Relaxed structures from a DFT study of Bi on Pt's site at the coherent twin boundary on (111) in Pt (Fm-3m)

They can include metastable forms and reference structures, such as a clean host or a free molecule. Learned potentials proposed many of the starting structures, and made any amorphous part.

A guest at one site (BiPt191), relaxed in r2SCAN:
192
Lattice="8.3613 -4.8274 0 0 9.6548 0 0 0 36.4897" pbc="T T T"
Pt 5.574 -3.218 2.221
Pt 1.399 -0.807 2.216
Pt 4.176 -0.807 2.216
Pt 6.953 -0.796 2.212
Pt 0 1.615 2.216
Pt 2.787 1.609 2.211
Pt 5.574 1.615 2.216
Pt 1.389 4.02 2.216
Pt 4.186 4.02 2.216
Pt 6.982 4.031 2.212
Pt 0 6.437 2.221
Pt 2.787 6.42 2.212
Pt 6.976 -4.013 4.496
Pt 5.562 -1.607 4.496
Pt 8.336 -1.595 4.469
Pt 1.394 0.805 4.481
Pt 4.18 0.805 4.481
Pt 6.96 0.814 4.496
Pt 2.787 3.217 4.481
Pt 5.599 3.233 4.469
Pt 1.389 5.62 4.496
Pt 4.185 5.62 4.496
Pt 0.012 8.048 4.496
Pt 2.787 8.017 4.469
Pt 2.787 -0.027 6.733
Pt 1.37 2.427 6.733
Pt 4.204 2.427 6.733
Pt 6.959 -2.406 6.766
Pt 0.009 0.005 6.774
Pt 5.565 0.005 6.774
Pt 8.35 0.004 6.766
Pt 6.977 2.422 6.766
Pt 2.787 4.817 6.774
Pt 5.585 4.831 6.766
Pt 1.396 7.229 6.766
Pt 4.178 7.229 6.766
Pt 5.574 -3.218 9.085
Pt 8.31 -3.211 9.085
Pt 4.2 -0.852 9.085
Pt 6.963 -0.802 9.085
Bi 2.787 1.609 9.085
Pt 5.625 1.616 9.085
Pt 6.972 4.025 9.085
Pt 1.362 4.063 9.085
Pt 4.212 4.063 9.085
Pt 0 6.437 9.085
Pt 2.787 6.431 9.085
Pt 1.374 8.802 9.085
Pt 6.959 -2.406 11.405
Pt 0.009 0.005 11.396
Pt 2.787 -0.027 11.437
Pt 5.565 0.005 11.396
Pt 8.35 0.004 11.405
Pt 1.37 2.427 11.437
Pt 4.204 2.427 11.437
Pt 6.977 2.422 11.405
Pt 2.787 4.817 11.396
Pt 5.585 4.831 11.405
Pt 1.396 7.229 11.405
Pt 4.178 7.229 11.405
Pt 6.976 -4.013 13.675
Pt 5.562 -1.607 13.675
Pt 8.336 -1.595 13.702
Pt 1.394 0.805 13.689
Pt 4.18 0.805 13.689
Pt 6.96 0.814 13.675
Pt 2.787 3.217 13.689
Pt 5.599 3.233 13.702
Pt 1.389 5.62 13.675
Pt 4.185 5.62 13.675
Pt 0.012 8.048 13.675
Pt 2.787 8.017 13.702
Pt 5.574 -3.218 15.949
Pt 0 6.437 15.949
Pt 1.399 -0.807 15.954
Pt 4.176 -0.807 15.954
Pt 6.953 -0.796 15.958
Pt 0 1.615 15.954
Pt 2.787 1.609 15.959
Pt 5.574 1.615 15.954
Pt 1.389 4.02 15.954
Pt 4.186 4.02 15.954
Pt 6.982 4.031 15.958
Pt 2.787 6.42 15.958
Pt 4.181 -2.414 18.225
Pt 6.967 -2.414 18.225
Pt 0.001 0.001 18.224
Pt 2.787 -0.001 18.228
Pt 5.573 0.001 18.224
Pt 1.393 2.414 18.228
Pt 4.181 2.414 18.228
Pt 6.968 2.414 18.225
Pt 0 4.828 18.225
Pt 2.787 4.826 18.224
Pt 5.575 4.828 18.225
Pt 1.393 7.241 18.225
Pt 6.967 -4.023 20.497
Pt 2.787 -1.61 20.497
Pt 5.574 -1.61 20.497
Pt 1.393 0.804 20.496
Pt 4.182 0.804 20.496
Pt 6.968 0.805 20.497
Pt 0 3.218 20.497
Pt 2.787 3.219 20.496
Pt 5.575 3.218 20.497
Pt 1.393 5.632 20.497
Pt 4.181 5.632 20.497
Pt 0 8.045 20.497
Pt 5.574 -3.218 22.768
Pt 1.393 -0.804 22.766
Pt 4.181 -0.804 22.766
Pt 6.968 -0.805 22.767
Pt 0.001 1.609 22.766
Pt 2.787 1.609 22.767
Pt 5.574 1.609 22.766
Pt 1.394 4.023 22.766
Pt 4.18 4.023 22.766
Pt 6.967 4.023 22.767
Pt 0 6.437 22.768
Pt 2.787 6.437 22.767
Pt 4.181 -2.413 25.033
Pt 6.968 -2.414 25.033
Pt 0 0 25.033
Pt 2.787 0 25.033
Pt 5.574 0 25.033
Pt 1.393 2.414 25.033
Pt 4.181 2.414 25.033
Pt 6.967 2.413 25.033
Pt 0 4.827 25.033
Pt 2.787 4.828 25.033
Pt 5.574 4.827 25.033
Pt 1.393 7.241 25.033
Pt 6.968 -4.023 27.33
Pt 2.787 -1.609 27.33
Pt 5.574 -1.609 27.33
Pt 1.393 0.804 27.33
Pt 4.181 0.804 27.33
Pt 6.968 0.805 27.33
Pt 0 3.218 27.33
Pt 2.787 3.218 27.33
Pt 5.574 3.218 27.33
Pt 1.393 5.632 27.33
Pt 4.181 5.632 27.33
Pt 0 8.046 27.33
Pt 4.181 -2.413 29.627
Pt 6.968 -2.414 29.627
Pt 0 0 29.627
Pt 2.787 0 29.627
Pt 5.574 0 29.627
Pt 1.393 2.414 29.627
Pt 4.181 2.414 29.627
Pt 6.967 2.413 29.627
Pt 0 4.827 29.627
Pt 2.787 4.828 29.627
Pt 5.574 4.827 29.627
Pt 1.393 7.241 29.627
Pt 5.574 -3.218 31.892
Pt 1.393 -0.804 31.894
Pt 4.181 -0.804 31.894
Pt 6.968 -0.805 31.894
Pt 0.001 1.609 31.894
Pt 2.787 1.609 31.894
Pt 5.574 1.609 31.894
Pt 1.394 4.023 31.894
Pt 4.18 4.023 31.894
Pt 6.967 4.023 31.894
Pt 0 6.437 31.892
Pt 2.787 6.437 31.894
Pt 6.967 -4.023 34.163
Pt 2.787 -1.61 34.164
Pt 5.574 -1.61 34.163
Pt 1.393 0.804 34.164
Pt 4.182 0.804 34.164
Pt 6.968 0.805 34.163
Pt 0 3.218 34.164
Pt 2.787 3.219 34.164
Pt 5.575 3.218 34.164
Pt 1.393 5.632 34.163
Pt 4.181 5.632 34.163
Pt 0 8.045 34.163
Pt 4.181 -2.414 36.435
Pt 6.967 -2.414 36.435
Pt 0.001 0.001 36.436
Pt 2.787 -0.001 36.433
Pt 5.573 0.001 36.436
Pt 1.393 2.414 36.433
Pt 4.181 2.414 36.433
Pt 6.968 2.414 36.435
Pt 0 4.828 36.435
Pt 2.787 4.826 36.436
Pt 5.575 4.828 36.435
Pt 1.393 7.241 36.435

A guest at one site (BiPt191), relaxed in r2SCAN:
192
Lattice="8.3613 -4.8274 0 0 9.6548 0 0 0 36.4897" pbc="T T T"
Pt 5.551 -3.205 2.195
Pt 1.393 -0.804 2.212
Pt 4.174 -0.796 2.217
Pt 6.964 -0.814 2.217
Pt 0 1.609 2.212
Pt 2.811 1.623 2.195
Pt 5.585 1.611 2.217
Pt 1.398 4.013 2.217
Pt 4.187 4.031 2.217
Pt 6.968 4.023 2.212
Pt 0 6.409 2.195
Pt 2.777 6.438 2.217
Pt 6.949 -4.012 4.467
Pt 2.782 -1.606 4.498
Pt 5.568 -1.606 4.49
Pt 1.412 0.815 4.467
Pt 4.186 0.809 4.49
Pt 6.969 0.798 4.49
Pt 0 3.213 4.498
Pt 2.793 3.221 4.49
Pt 5.579 3.221 4.498
Pt 1.393 5.625 4.49
Pt 4.175 5.636 4.49
Pt 0 8.024 4.467
Pt 4.182 -2.415 6.776
Pt 6.948 -2.378 6.783
Bi 0 0 6.839
Pt 2.828 0 6.783
Pt 5.574 0 6.775
Pt 1.414 2.45 6.783
Pt 4.179 2.413 6.776
Pt 6.947 2.378 6.783
Pt 0 4.829 6.776
Pt 2.787 4.827 6.775
Pt 5.533 4.827 6.783
Pt 1.414 7.206 6.783
Pt 5.597 -3.232 9.097
Pt 4.206 -0.822 9.097
Pt 6.97 -0.774 9.097
Pt 2.764 1.596 9.097
Pt 5.547 1.596 9.097
Pt 4.155 4.006 9.097
Pt 1.391 4.053 9.097
Pt 2.815 6.423 9.097
Pt 0 6.463 9.097
Pt 1.447 -0.835 9.155
Pt 0 1.671 9.155
Pt 6.914 3.992 9.155
Pt 4.166 -2.405 11.404
Pt 6.952 -2.414 11.423
Pt 0 0 11.421
Pt 2.795 0.014 11.423
Pt 5.574 0 11.405
Pt 1.409 2.413 11.423
Pt 4.195 2.422 11.404
Pt 6.976 2.4 11.423
Pt 0 4.811 11.404
Pt 2.787 4.827 11.405
Pt 5.567 4.841 11.423
Pt 1.386 7.228 11.423
Pt 6.967 -4.022 13.689
Pt 2.781 -1.606 13.682
Pt 5.566 -1.608 13.678
Pt 1.395 0.805 13.689
Pt 4.186 0.811 13.678
Pt 6.971 0.796 13.678
Pt 0 3.211 13.682
Pt 2.796 3.22 13.678
Pt 5.58 3.222 13.682
Pt 1.39 5.624 13.678
Pt 4.175 5.639 13.678
Pt 0 8.045 13.689
Pt 4.18 -0.803 15.948
Pt 6.967 -0.806 15.948
Pt 5.576 1.609 15.948
Pt 1.395 4.021 15.948
Pt 4.182 4.025 15.948
Pt 2.785 6.436 15.948
Pt 5.571 -3.216 15.952
Pt 1.394 -0.805 15.955
Pt 0 1.609 15.955
Pt 2.79 1.611 15.952
Pt 6.968 4.023 15.955
Pt 0 6.433 15.952
Pt 4.18 -2.413 18.222
Pt 6.967 -2.414 18.222
Pt 0 0 18.224
Pt 2.787 0 18.222
Pt 5.574 0 18.22
Pt 1.394 2.414 18.222
Pt 4.182 2.414 18.222
Pt 6.968 2.413 18.222
Pt 0 4.826 18.222
Pt 2.787 4.827 18.22
Pt 5.574 4.828 18.222
Pt 1.393 7.241 18.222
Pt 6.968 -4.023 20.494
Pt 2.787 -1.609 20.493
Pt 5.574 -1.609 20.492
Pt 1.393 0.804 20.494
Pt 4.18 0.804 20.492
Pt 6.968 0.805 20.492
Pt 0 3.218 20.493
Pt 2.787 3.218 20.492
Pt 5.574 3.218 20.493
Pt 1.394 5.632 20.492
Pt 4.181 5.632 20.492
Pt 0 8.046 20.494
Pt 5.574 -3.218 22.762
Pt 1.394 -0.805 22.764
Pt 4.18 -0.804 22.762
Pt 6.968 -0.805 22.762
Pt 0 1.609 22.764
Pt 2.787 1.609 22.762
Pt 5.575 1.609 22.762
Pt 1.394 4.023 22.762
Pt 4.181 4.023 22.762
Pt 6.967 4.023 22.764
Pt 0 6.436 22.762
Pt 2.787 6.437 22.762
Pt 4.18 -2.414 25.028
Pt 6.968 -2.414 25.029
Pt 0 0 25.031
Pt 2.787 0 25.029
Pt 5.574 0 25.028
Pt 1.394 2.413 25.029
Pt 4.181 2.414 25.028
Pt 6.968 2.414 25.029
Pt 0 4.827 25.028
Pt 2.787 4.827 25.028
Pt 5.574 4.828 25.029
Pt 1.393 7.241 25.029
Pt 6.967 -4.022 27.327
Pt 2.787 -1.609 27.326
Pt 5.574 -1.609 27.325
Pt 1.394 0.805 27.327
Pt 4.181 0.805 27.325
Pt 6.968 0.804 27.325
Pt 0 3.218 27.326
Pt 2.787 3.219 27.325
Pt 5.575 3.219 27.326
Pt 1.394 5.631 27.325
Pt 4.18 5.632 27.325
Pt 0 8.045 27.327
Pt 4.182 -2.414 29.621
Pt 6.968 -2.414 29.623
Pt 0 0 29.624
Pt 2.787 -0.001 29.623
Pt 5.574 0 29.62
Pt 1.393 2.414 29.623
Pt 4.179 2.413 29.621
Pt 6.967 2.414 29.623
Pt 0 4.829 29.621
Pt 2.787 4.827 29.62
Pt 5.575 4.827 29.623
Pt 1.394 7.242 29.623
Pt 5.574 -3.218 31.889
Pt 1.394 -0.805 31.891
Pt 4.181 -0.805 31.887
Pt 6.968 -0.804 31.887
Pt 0 1.61 31.891
Pt 2.787 1.609 31.889
Pt 5.574 1.609 31.887
Pt 1.394 4.023 31.887
Pt 4.18 4.023 31.887
Pt 6.967 4.022 31.891
Pt 0 6.436 31.889
Pt 2.787 6.436 31.887
Pt 6.968 -4.023 34.158
Pt 2.787 -1.609 34.159
Pt 5.575 -1.609 34.157
Pt 1.393 0.805 34.158
Pt 4.181 0.804 34.157
Pt 6.967 0.805 34.157
Pt 0 3.218 34.159
Pt 2.787 3.219 34.157
Pt 5.574 3.218 34.159
Pt 1.394 5.632 34.157
Pt 4.181 5.631 34.157
Pt 0 8.046 34.158
Pt 4.168 -2.406 36.423
Pt 6.964 -2.417 36.43
Pt 0 0 36.431
Pt 2.786 0.005 36.43
Pt 5.574 0 36.431
Pt 1.398 2.411 36.43
Pt 4.193 2.421 36.423
Pt 6.972 2.412 36.43
Pt 0 4.813 36.423
Pt 2.787 4.827 36.431
Pt 5.575 4.832 36.43
Pt 1.389 7.239 36.43

A guest at one site (BiPt191), relaxed in r2SCAN:
192
Lattice="8.3613 -4.8274 0 0 9.6548 0 0 0 36.4897" pbc="T T T"
Pt 5.566 -3.213 2.22
Pt 8.337 -3.204 2.183
Pt 4.176 -0.802 2.224
Pt 6.959 -0.8 2.22
Pt 2.811 1.623 2.183
Pt 5.582 1.614 2.22
Pt 1.394 4.018 2.224
Pt 4.189 4.027 2.22
Pt 6.972 4.025 2.224
Pt 0 6.427 2.22
Pt 2.787 6.427 2.22
Pt 1.394 8.823 2.183
Pt 5.573 -1.608 4.513
Pt 8.341 -1.575 4.512
Bi 1.394 0.805 4.519
Pt 4.22 0.805 4.512
Pt 6.968 0.805 4.512
Pt 5.575 3.219 4.513
Pt 8.342 3.184 4.512
Pt 2.807 3.252 4.512
Pt 1.394 5.631 4.513
Pt 4.181 5.632 4.512
Pt 6.928 5.633 4.512
Pt 2.806 8.011 4.512
Pt 4.189 -2.419 6.803
Pt 6.971 -2.415 6.798
Pt 2.813 -0.015 6.84
Pt 5.582 -0.004 6.803
Pt 1.394 2.444 6.84
Pt 4.178 2.412 6.798
Pt 6.96 2.409 6.803
Pt 0 4.837 6.803
Pt 2.788 4.837 6.803
Pt 5.566 4.823 6.803
Pt 8.335 4.812 6.84
Pt 1.394 7.245 6.798
Pt 1.394 -0.801 9.113
Pt 4.216 -0.825 9.132
Pt 6.985 -0.807 9.107
Pt 0.003 1.608 9.113
Pt 2.784 1.608 9.113
Pt 5.564 1.595 9.107
Pt 8.354 1.625 9.107
Pt 4.163 4.021 9.107
Pt 6.933 4.003 9.132
Pt 1.394 4.063 9.132
Pt 5.585 6.422 9.107
Pt 2.794 6.453 9.107
Pt 6.968 -2.414 11.407
Pt 2.789 -0.001 11.405
Pt 5.578 0 11.416
Pt 8.359 0.003 11.416
Pt 1.394 2.416 11.405
Pt 4.18 2.413 11.407
Pt 6.966 2.41 11.416
Pt 2.789 4.831 11.416
Pt 5.571 4.827 11.416
Pt 8.359 4.826 11.405
Pt 1.394 7.242 11.407
Pt 4.183 7.238 11.416
Pt 6.969 -4.023 13.676
Pt 2.786 -1.608 13.676
Pt 5.575 -1.61 13.679
Pt 1.394 0.805 13.672
Pt 4.179 0.805 13.676
Pt 6.968 0.805 13.678
Pt 0.001 3.217 13.676
Pt 2.786 3.217 13.676
Pt 5.573 3.218 13.679
Pt 1.394 5.633 13.679
Pt 4.181 5.632 13.678
Pt 0.001 8.047 13.676
Pt 5.574 -3.218 15.946
Pt 1.394 -0.804 15.944
Pt 4.18 -0.804 15.946
Pt 6.968 -0.805 15.946
Pt 0 1.609 15.944
Pt 2.787 1.609 15.944
Pt 5.574 1.609 15.946
Pt 1.394 4.022 15.946
Pt 4.181 4.023 15.946
Pt 6.969 4.023 15.946
Pt 0 6.436 15.946
Pt 2.787 6.436 15.946
Pt 4.18 -2.414 18.217
Pt 6.968 -2.414 18.217
Pt 0 0 18.216
Pt 2.787 0 18.216
Pt 5.574 0 18.217
Pt 1.394 2.413 18.216
Pt 4.18 2.414 18.217
Pt 6.968 2.414 18.217
Pt 0 4.827 18.217
Pt 2.787 4.827 18.217
Pt 5.574 4.828 18.217
Pt 1.394 7.241 18.217
Pt 6.968 -4.023 20.488
Pt 2.787 -1.609 20.488
Pt 5.574 -1.609 20.488
Pt 1.394 0.805 20.488
Pt 4.181 0.804 20.488
Pt 6.968 0.805 20.488
Pt 0 3.218 20.488
Pt 2.787 3.218 20.488
Pt 5.574 3.218 20.488
Pt 1.394 5.632 20.488
Pt 4.181 5.632 20.488
Pt 0 8.046 20.488
Pt 5.575 -3.218 22.758
Pt 1.394 -0.804 22.758
Pt 4.181 -0.805 22.758
Pt 6.968 -0.805 22.758
Pt 0 1.609 22.758
Pt 2.787 1.609 22.758
Pt 5.574 1.609 22.758
Pt 1.394 4.023 22.758
Pt 4.18 4.023 22.758
Pt 6.967 4.023 22.758
Pt 0 6.437 22.758
Pt 2.787 6.437 22.758
Pt 4.181 -2.414 25.024
Pt 6.968 -2.414 25.024
Pt -0.001 0 25.024
Pt 2.788 0 25.024
Pt 5.574 0 25.024
Pt 1.394 2.414 25.024
Pt 4.18 2.413 25.024
Pt 6.968 2.414 25.024
Pt 0 4.828 25.024
Pt 2.787 4.828 25.024
Pt 5.574 4.827 25.024
Pt 1.394 7.242 25.024
Pt 6.968 -4.023 27.321
Pt 2.787 -1.608 27.321
Pt 5.575 -1.609 27.321
Pt 1.394 0.805 27.321
Pt 4.18 0.804 27.321
Pt 6.968 0.805 27.319
Pt 0.001 3.218 27.321
Pt 2.787 3.218 27.321
Pt 5.574 3.218 27.321
Pt 1.394 5.633 27.321
Pt 4.181 5.632 27.319
Pt 0 8.046 27.321
Pt 4.18 -2.414 29.616
Pt 6.967 -2.413 29.618
Pt 2.788 0 29.619
Pt 5.574 0 29.616
Pt 1.394 2.415 29.619
Pt 4.181 2.414 29.618
Pt 6.968 2.413 29.616
Pt 0 4.827 29.616
Pt 2.787 4.827 29.616
Pt 5.574 4.828 29.616
Pt 8.36 4.827 29.619
Pt 1.394 7.24 29.618
Pt 5.574 -3.218 31.883
Pt 1.394 -0.805 31.882
Pt 4.18 -0.804 31.885
Pt 6.968 -0.804 31.883
Pt 0 1.609 31.882
Pt 2.788 1.609 31.882
Pt 5.575 1.609 31.883
Pt 1.394 4.022 31.885
Pt 4.181 4.023 31.883
Pt 6.969 4.023 31.885
Pt 0 6.436 31.883
Pt 2.788 6.436 31.883
Pt 5.561 -1.602 34.148
Pt 5.587 3.226 34.148
Pt 1.394 5.617 34.148
Pt 6.968 -4.018 34.153
Pt 8.357 -1.612 34.153
Pt 1.394 0.805 34.151
Pt 4.18 0.81 34.153
Pt 6.968 0.805 34.157
Pt 2.791 3.216 34.153
Pt 4.181 5.632 34.157
Pt 0.005 8.043 34.153
Pt 2.783 8.043 34.153
Pt 6.942 -2.399 36.408
Pt 0 0 36.421
Pt 2.788 0 36.421
Pt 5.568 0.009 36.433
Pt 8.357 -0.01 36.433
Pt 1.394 2.414 36.421
Pt 4.206 2.428 36.408
Pt 6.978 2.415 36.433
Pt 2.791 4.818 36.433
Pt 5.581 4.836 36.433
Pt 1.394 7.212 36.408
Pt 4.17 7.242 36.433

A guest at one site (BiPt191), relaxed in r2SCAN:
192
Lattice="8.3613 -4.8274 0 0 9.6548 0 0 0 36.4897" pbc="T T T"
Pt 5.574 -3.218 2.239
Pt 8.322 -3.218 2.239
Pt 4.2 -0.839 2.239
Pt 6.967 -0.804 2.239
Bi 2.787 1.609 2.235
Pt 5.614 1.609 2.239
Pt 6.968 4.023 2.239
Pt 1.373 4.057 2.239
Pt 4.201 4.057 2.239
Pt 0 6.437 2.239
Pt 2.787 6.436 2.239
Pt 1.374 8.816 2.239
Pt 2.787 -1.605 4.528
Pt 5.582 -1.614 4.532
Pt 6.976 0.8 4.532
Pt 0.004 3.216 4.528
Pt 5.571 3.216 4.528
Pt 8.353 3.214 4.532
Pt 1.394 5.641 4.532
Pt 4.18 5.641 4.532
Pt 6.96 5.627 4.532
Pt 1.37 0.791 4.568
Pt 4.204 0.791 4.568
Pt 2.787 3.246 4.568
Pt 4.185 -2.404 6.805
Pt 6.974 -2.422 6.805
Pt 2.787 -0.001 6.817
Pt 5.599 -0.014 6.829
Pt 1.392 2.414 6.817
Pt 4.182 2.414 6.817
Pt 6.962 2.405 6.805
Pt 0.01 4.826 6.805
Pt 5.564 4.826 6.805
Pt 8.337 4.813 6.829
Pt 2.787 4.856 6.829
Pt 1.389 7.251 6.805
Pt 5.574 -3.218 9.105
Pt 1.389 -0.801 9.11
Pt 4.186 -0.801 9.11
Pt 6.981 -0.812 9.115
Pt 0 1.603 9.11
Pt 2.787 1.609 9.111
Pt 5.574 1.603 9.11
Pt 1.399 4.026 9.11
Pt 4.175 4.026 9.11
Pt 6.955 4.015 9.115
Pt 0 6.437 9.105
Pt 2.787 6.451 9.115
Pt 4.182 -2.413 11.406
Pt 6.968 -2.415 11.406
Pt 0 0 11.408
Pt 2.787 0 11.406
Pt 5.575 0 11.408
Pt 1.393 2.414 11.406
Pt 4.181 2.414 11.406
Pt 6.968 2.412 11.406
Pt 0.001 4.828 11.406
Pt 2.787 4.828 11.408
Pt 5.573 4.828 11.406
Pt 1.392 7.242 11.406
Pt 6.968 -4.022 13.672
Pt 2.787 -1.61 13.672
Pt 5.573 -1.609 13.672
Pt 1.394 0.805 13.673
Pt 4.18 0.805 13.673
Pt 6.967 0.805 13.672
Pt 0 3.218 13.672
Pt 2.787 3.218 13.673
Pt 5.575 3.218 13.672
Pt 1.393 5.631 13.672
Pt 4.181 5.631 13.672
Pt 0.001 8.046 13.672
Pt 5.574 -3.218 15.941
Pt 1.394 -0.805 15.942
Pt 4.181 -0.805 15.942
Pt 6.967 -0.804 15.941
Pt 0 1.609 15.942
Pt 2.787 1.609 15.942
Pt 5.574 1.609 15.942
Pt 1.393 4.023 15.942
Pt 4.181 4.023 15.942
Pt 6.968 4.023 15.941
Pt 0 6.437 15.941
Pt 2.787 6.436 15.941
Pt 4.181 -2.414 18.212
Pt 6.968 -2.414 18.212
Pt 0 0 18.212
Pt 2.787 0 18.213
Pt 5.574 0 18.212
Pt 1.394 2.414 18.213
Pt 4.181 2.414 18.213
Pt 6.968 2.414 18.212
Pt 0 4.828 18.212
Pt 2.787 4.827 18.212
Pt 5.574 4.828 18.212
Pt 1.393 7.241 18.212
Pt 6.968 -4.023 20.483
Pt 2.787 -1.609 20.484
Pt 5.574 -1.609 20.483
Pt 1.394 0.805 20.484
Pt 4.181 0.805 20.484
Pt 6.968 0.804 20.483
Pt 0 3.218 20.484
Pt 2.787 3.218 20.484
Pt 5.574 3.218 20.484
Pt 1.394 5.632 20.483
Pt 4.181 5.632 20.483
Pt 0 8.046 20.483
Pt 5.574 -3.218 22.752
Pt 1.394 -0.805 22.753
Pt 4.181 -0.805 22.753
Pt 6.968 -0.804 22.753
Pt 0 1.609 22.753
Pt 2.787 1.609 22.755
Pt 5.574 1.609 22.753
Pt 1.394 4.023 22.753
Pt 4.181 4.023 22.753
Pt 6.968 4.023 22.753
Pt 0 6.437 22.752
Pt 2.787 6.436 22.753
Pt 4.18 -2.414 25.019
Pt 6.967 -2.413 25.019
Pt 0.001 0.001 25.02
Pt 2.787 0 25.021
Pt 5.573 0.001 25.02
Pt 1.394 2.414 25.021
Pt 4.181 2.414 25.021
Pt 6.968 2.414 25.019
Pt -0.001 4.827 25.019
Pt 2.787 4.826 25.02
Pt 5.575 4.827 25.019
Pt 1.394 7.241 25.019
Pt 6.968 -4.022 27.315
Pt 5.574 -1.61 27.315
Pt 8.36 -1.609 27.315
Pt 1.393 0.804 27.318
Pt 4.181 0.804 27.318
Pt 6.968 0.805 27.315
Pt 2.787 3.219 27.318
Pt 5.575 3.219 27.315
Pt 1.393 5.632 27.315
Pt 4.181 5.632 27.315
Pt 0 8.045 27.315
Pt 2.787 8.045 27.315
Pt 4.181 -2.414 29.612
Pt 6.967 -2.414 29.612
Pt 0.001 0.001 29.612
Pt 2.787 -0.001 29.611
Pt 5.573 0.001 29.612
Pt 1.393 2.414 29.611
Pt 4.182 2.414 29.611
Pt 6.968 2.414 29.612
Pt 0 4.828 29.612
Pt 2.787 4.826 29.612
Pt 5.574 4.828 29.612
Pt 1.393 7.241 29.612
Pt 5.574 -3.218 31.882
Pt 1.398 -0.807 31.878
Pt 4.176 -0.807 31.878
Pt 6.954 -0.797 31.873
Pt 0 1.615 31.878
Pt 2.787 1.609 31.876
Pt 5.574 1.615 31.878
Pt 1.389 4.02 31.878
Pt 4.186 4.02 31.878
Pt 6.982 4.031 31.873
Pt 0 6.437 31.882
Pt 2.787 6.421 31.873
Pt 8.336 -1.594 34.132
Pt 1.393 0.804 34.144
Pt 4.181 0.804 34.144
Pt 2.787 3.219 34.144
Pt 5.6 3.233 34.132
Pt 2.787 8.016 34.132
Pt 6.974 -4.014 34.156
Pt 5.563 -1.608 34.156
Pt 6.961 0.814 34.156
Pt 1.389 5.622 34.156
Pt 4.185 5.622 34.156
Pt 0.011 8.047 34.156
Pt 6.959 -2.409 36.434
Pt 0.004 0.002 36.438
Pt 2.787 -0.029 36.395
Pt 5.57 0.002 36.438
Pt 8.353 0.005 36.434
Pt 1.368 2.428 36.395
Pt 4.206 2.428 36.395
Pt 6.976 2.419 36.434
Pt 2.787 4.823 36.438
Pt 5.583 4.832 36.434
Pt 1.394 7.231 36.434
Pt 4.181 7.231 36.434
